Relaxed structures: Fm-3m Ag(111) on P-31m Li2ZrF6(20-21)

7 cells of Ag(111) on 1 of Li2ZrF6(20-21), with [1-21] along [1-210]; the film is strained by +0.5% and −1.9% in the plane and +0.7% along its normal. The learned potential PET-MAD placed the film on the substrate, for up to three pairs of terminations. DFT then relaxed up to 6 Å on each side of the interface, with the rest of the substrate held and the rest of the film rigid, and the same atoms of each slab alone.

The interface (35 Ag, 60 F, 20 Li and 10 Zr atoms), relaxed in r2SCAN+rVV10:
125
Lattice="4.9053 0 0 2.4526 10.1525 0 0 0 46.08" pbc="T T F"
F 3.269 9.659 6.866
F 6.204 7.783 7.781
F 3.268 0.544 8.121
Li 4.767 6.806 8.426
Zr 2.278 9.377 8.474
F 3.38 5.542 8.762
Li 2.285 1.68 9.094
F 3.889 8.278 9.166
F 0.665 0.926 9.378
F 1.656 3.456 9.632
F 5.743 6.211 9.988
Li 4.942 2.386 10.385
F 6.454 8.88 10.382
Zr 2.468 5.141 10.493
F 3.226 1.493 10.734
Li 4.87 7.904 10.852
F 4.095 4.015 10.992
F 3.264 6.783 11.337
F 4.06 9.461 11.727
F 0.822 2.03 12.038
Li 2.415 8.422 12.098
F 1.654 4.618 12.28
Zr 2.463 0.94 12.533
F 5.698 7.4 12.644
Li 4.907 3.663 12.824
F 6.545 10.02 13.005
F 3.271 2.623 13.299
F 4.087 5.24 13.651
F 3.269 7.995 13.941
Li 2.453 4.228 14.118
F 1.634 0.461 14.296
Zr 4.905 6.914 14.44
F 0.818 3.215 14.584
Li 2.453 9.6 14.761
F 1.636 5.833 14.938
F 5.723 8.588 15.229
F 4.087 1.052 15.58
F 3.269 3.807 15.871
Li 2.453 0.04 16.047
F 4.087 6.426 16.225
Zr 4.905 2.726 16.369
F 3.271 9.179 16.513
Li 2.453 5.412 16.69
F 1.636 1.645 16.867
F 5.723 4.4 17.158
F 6.54 7.017 17.509
F 5.722 9.773 17.8
Li 4.905 6.005 17.976
F 4.087 2.238 18.154
Zr 2.453 8.691 18.298
F 3.271 4.992 18.442
Li 2.453 1.225 18.619
F 4.089 7.61 18.796
F 0.818 0.213 19.087
F 1.634 2.83 19.438
F 5.722 5.585 19.729
Li 4.905 1.817 19.906
F 6.54 8.203 20.083
Zr 2.453 4.504 20.227
F 3.271 0.804 20.371
Li 4.905 7.19 20.549
F 4.089 3.423 20.725
F 3.271 6.178 21.016
F 4.082 8.798 21.369
F 0.817 1.395 21.656
Li 2.452 7.751 21.841
F 1.656 4.03 22.019
Zr 2.446 0.323 22.142
F 5.712 6.792 22.378
Li 4.928 3.013 22.512
F 6.542 9.385 22.614
F 3.289 1.971 22.938
F 4.104 4.635 23.318
F 3.279 7.394 23.658
Li 2.492 3.576 23.806
F 4.133 9.925 23.941
F 0.885 2.55 24.211
Zr 4.904 6.275 24.177
Li 2.42 9.004 24.269
F 1.623 5.199 24.694
F 5.729 7.96 25.006
F 4.199 0.353 25.192
F 3.423 3.175 25.505
Li 5.077 9.685 25.632
F 3.994 5.877 25.894
Zr 5.049 2.042 26.06
Li 2.571 4.675 26.365
F 1.605 0.758 26.498
F 1.076 3.604 26.864
F 4.015 1.598 27.649
Ag 1.166 4.307 29.785
Ag 3.617 5.75 29.758
Ag 6.074 7.18 29.75
Ag 3.618 8.623 29.773
Ag 6.066 10.047 29.82
Ag 1.178 1.375 29.862
Ag 3.61 2.88 29.857
Ag 1.939 5.755 32.148
Ag 4.395 7.193 32.145
Ag 4.372 1.39 32.159
Ag 1.921 2.853 32.161
Ag 4.387 4.309 32.155
Ag 6.845 8.637 32.151
Ag 4.382 10.084 32.159
Ag 2.707 1.401 34.505
Ag 5.16 2.851 34.505
Ag 2.707 4.301 34.505
Ag 5.16 5.752 34.505
Ag 2.707 7.202 34.505
Ag 5.16 8.653 34.505
Ag 2.707 10.103 34.505
Ag 1.063 1.404 36.869
Ag 3.516 2.855 36.869
Ag 1.063 4.305 36.869
Ag 3.516 5.756 36.869
Ag 5.968 7.206 36.869
Ag 3.516 8.656 36.869
Ag 5.968 10.107 36.869
Ag 4.327 1.402 39.244
Ag 1.874 2.852 39.244
Ag 4.327 4.302 39.244
Ag 1.874 5.753 39.244
Ag 4.327 7.203 39.244
Ag 6.779 8.653 39.244
Ag 4.327 10.104 39.244

The slab of P-31m Li2ZrF6(20-21) alone (60 F, 20 Li and 10 Zr atoms), relaxed in r2SCAN+rVV10:
90
Lattice="4.9053 0 0 2.4526 10.1525 0 0 0 34.56" pbc="T T F"
F 3.269 9.659 6.814
F 6.204 7.783 7.729
F 3.268 0.544 8.069
Li 4.767 6.806 8.374
Zr 2.278 9.377 8.422
F 3.38 5.542 8.71
Li 2.285 1.68 9.042
F 3.889 8.278 9.114
F 0.665 0.926 9.326
F 1.656 3.456 9.58
F 5.743 6.211 9.936
Li 4.942 2.386 10.333
F 6.454 8.88 10.33
Zr 2.468 5.141 10.442
F 3.226 1.493 10.682
Li 4.87 7.904 10.8
F 4.095 4.015 10.94
F 3.264 6.783 11.285
F 4.06 9.461 11.675
F 0.822 2.03 11.986
Li 2.415 8.422 12.046
F 1.654 4.618 12.228
Zr 2.463 0.94 12.481
F 5.698 7.4 12.592
Li 4.907 3.663 12.772
F 6.545 10.02 12.953
F 3.271 2.623 13.247
F 4.087 5.24 13.599
F 3.269 7.995 13.89
Li 2.453 4.228 14.066
F 1.634 0.461 14.244
Zr 4.905 6.914 14.388
F 0.818 3.215 14.532
Li 2.453 9.6 14.709
F 1.636 5.833 14.886
F 5.723 8.588 15.177
F 4.087 1.052 15.528
F 3.269 3.807 15.819
Li 2.453 0.04 15.995
F 4.087 6.426 16.173
Zr 4.905 2.726 16.317
F 3.271 9.179 16.461
Li 2.453 5.412 16.638
F 1.636 1.645 16.815
F 5.723 4.4 17.106
F 6.54 7.017 17.457
F 5.722 9.773 17.748
Li 4.905 6.005 17.924
F 4.087 2.238 18.102
Zr 2.453 8.691 18.246
F 3.271 4.992 18.39
Li 2.453 1.225 18.567
F 4.089 7.61 18.744
F 0.818 0.213 19.035
F 1.634 2.83 19.386
F 5.722 5.585 19.677
Li 4.905 1.817 19.854
F 6.54 8.203 20.031
Zr 2.453 4.504 20.175
F 3.271 0.804 20.319
Li 4.905 7.19 20.497
F 4.089 3.423 20.673
F 3.271 6.178 20.964
F 4.077 8.795 21.314
F 0.81 1.395 21.61
Li 2.449 7.753 21.794
F 1.655 4.02 21.967
Zr 2.439 0.323 22.084
F 5.705 6.797 22.32
Li 4.937 2.995 22.514
F 6.534 9.388 22.575
F 3.289 1.958 22.889
F 4.093 4.633 23.27
F 3.269 7.401 23.611
Li 2.484 3.523 23.762
F 4.125 9.928 23.883
Zr 4.894 6.275 24.112
F 0.889 2.544 24.223
Li 2.414 9.03 24.232
F 1.624 5.212 24.617
F 5.708 7.961 24.959
F 4.224 0.349 25.232
F 3.446 3.146 25.454
Li 5.067 9.726 25.532
F 3.99 5.875 25.84
Zr 5.065 2.049 26.128
Li 2.58 4.628 26.207
F 1.635 0.749 26.48
F 1.123 3.648 26.822
F 4.1 1.752 27.75

The strained slab of Fm-3m Ag(111) alone (35 Ag atoms), relaxed in r2SCAN+rVV10:
35
Lattice="4.9053 0 0 2.4526 10.1525 0 0 0 23.04" pbc="T T F"
Ag 1.174 1.386 6.813
Ag 3.627 2.836 6.814
Ag 1.174 4.286 6.813
Ag 3.627 5.736 6.813
Ag 6.079 7.186 6.813
Ag 3.627 8.637 6.813
Ag 6.079 10.087 6.814
Ag 4.405 1.387 9.17
Ag 1.952 2.838 9.169
Ag 4.405 4.288 9.17
Ag 1.952 5.739 9.17
Ag 4.405 7.189 9.17
Ag 6.857 8.64 9.17
Ag 4.405 10.09 9.169
Ag 2.728 1.389 11.521
Ag 5.181 2.839 11.521
Ag 2.728 4.29 11.521
Ag 5.181 5.74 11.521
Ag 2.728 7.19 11.521
Ag 5.181 8.641 11.521
Ag 2.728 10.091 11.521
Ag 1.084 1.392 13.885
Ag 3.537 2.843 13.885
Ag 1.084 4.293 13.885
Ag 3.537 5.744 13.885
Ag 5.99 7.194 13.885
Ag 3.537 8.644 13.885
Ag 5.99 10.095 13.885
Ag 4.348 1.39 16.261
Ag 1.895 2.84 16.261
Ag 4.348 4.29 16.261
Ag 1.895 5.741 16.261
Ag 4.348 7.191 16.261
Ag 6.8 8.642 16.261
Ag 4.348 10.092 16.261
